Relaxed surfaces of BaRu2Sb2 (I4/mmm)

Miller indices refer to the conventional cell with roughly a = 4.5 Å, c = 12.4 Å. A slab's termination, or an adsorbate's site, needn't be the most stable one. Unless it was free, the lattice is the bulk crystal's, which may come from another functional.

A (001) slab with O added as an adsorbate (4 Ba, 1 O, 8 Ru and 8 Sb atoms), relaxed in RPBE with the first 13 atoms held:
21
Lattice="6.3999 0 0 0 6.3999 0 0 0 28.3109" pbc="T T F"
Ba 0 0 7.147
Sb 3.2 0 8.385
Sb 0 3.2 8.385
Ru 1.602 1.602 9.762
Ru 4.798 1.602 9.762
Ru 1.602 4.798 9.762
Ru 4.798 4.798 9.762
Sb 0 0 11.081
Sb 3.2 3.2 11.052
Ba 3.2 0 12.905
Ba 0 3.2 12.905
Sb 3.2 3.2 14.73
Sb 0 0 14.759
Ru 1.557 4.755 16.029
Ru 4.843 4.755 16.029
Ru 1.561 1.639 16.063
Ru 4.839 1.639 16.063
Sb 3.2 6.397 17.266
Sb 0 3.199 17.505
Ba 3.2 3.5 19.039
O 3.2 5.927 19.199

A (001) slab with O added as an adsorbate (4 Ba, 1 O, 8 Ru and 8 Sb atoms), relaxed in RPBE with the first 13 atoms held:
21
Lattice="6.3999 0 0 0 6.3999 0 0 0 28.3109" pbc="T T F"
Ba 0 0 7.147
Sb 3.2 0 8.385
Sb 0 3.2 8.385
Ru 1.602 1.602 9.762
Ru 4.798 1.602 9.762
Ru 1.602 4.798 9.762
Ru 4.798 4.798 9.762
Sb 0 0 11.081
Sb 3.2 3.2 11.052
Ba 3.2 0 12.905
Ba 0 3.2 12.905
Sb 3.2 3.2 14.73
Sb 0 0 14.759
Ru 1.562 1.638 16.044
Ru 4.838 1.638 16.045
Ru 1.562 4.762 16.044
Ru 4.838 4.762 16.045
Sb 3.2 0 17.282
Sb 0 3.2 17.495
Ba 3.2 3.2 18.954
O 3.204 0 19.238

A (001) slab (4 Ba, 8 Ru and 8 Sb atoms), relaxed in RPBE with the first 13 atoms held:
20
Lattice="6.3999 0 0 0 6.3999 0 0 0 28.3109" pbc="T T F"
Ba 0 0 7.147
Sb 3.2 0 8.385
Sb 0 3.2 8.385
Ru 1.602 1.602 9.762
Ru 4.798 1.602 9.762
Ru 1.602 4.798 9.762
Ru 4.798 4.798 9.762
Sb 0 0 11.081
Sb 3.2 3.2 11.052
Ba 3.2 0 12.905
Ba 0 3.2 12.905
Sb 3.2 3.2 14.73
Sb 0 0 14.759
Ru 1.601 1.593 16.048
Ru 4.798 1.593 16.048
Ru 1.595 4.798 16.055
Ru 4.805 4.798 16.055
Sb 3.2 0 17.432
Sb 0 3.188 17.429
Ba 3.2 3.212 18.667
